Relaxed surfaces of S2NaNb (P63/mmc)

Miller indices refer to the conventional cell with roughly a = 3.4 Å, c = 14.1 Å. A slab's termination, or an adsorbate's site, needn't be the most stable one. Unless it was free, the lattice is the bulk crystal's, which may come from another functional.

A (0001) slab (4 Na, 4 Nb and 8 S atoms), relaxed in r2SCAN:
16
Lattice="3.4227 0 0 0 5.9283 0 0 0 28.8563" pbc="T T F"
Na 0 0.001 7.67
S 1.711 1.009 9.391
S 0 3.93 9.378
Nb 0 1.983 10.918
Nb 1.711 4.932 10.912
S 1.711 0.986 12.468
S 0 3.953 12.469
Na 0 0.002 14.429
Na 1.711 2.962 14.427
S 0 1.979 16.389
S 1.711 4.939 16.388
Nb 1.711 0.981 17.938
Nb 0 3.961 17.944
S 0 1.955 19.465
S 1.711 4.962 19.479
Na 1.711 2.963 21.186

A (0001) slab (2 Na, 2 Nb and 4 S atoms), relaxed in r2SCAN with the first 3 atoms held:
8
Lattice="3.4227 0 0 -1.7113 2.9641 0 0 0 26.8973" pbc="T T F"
Na 0 0 12.469
S 1.711 0.988 14.428
Nb 0 1.976 15.978
S 0 1.976 7.479
Nb 1.711 0.988 8.971
S 0 1.976 10.537
S 1.711 0.988 17.53
Na 0 0 19.48
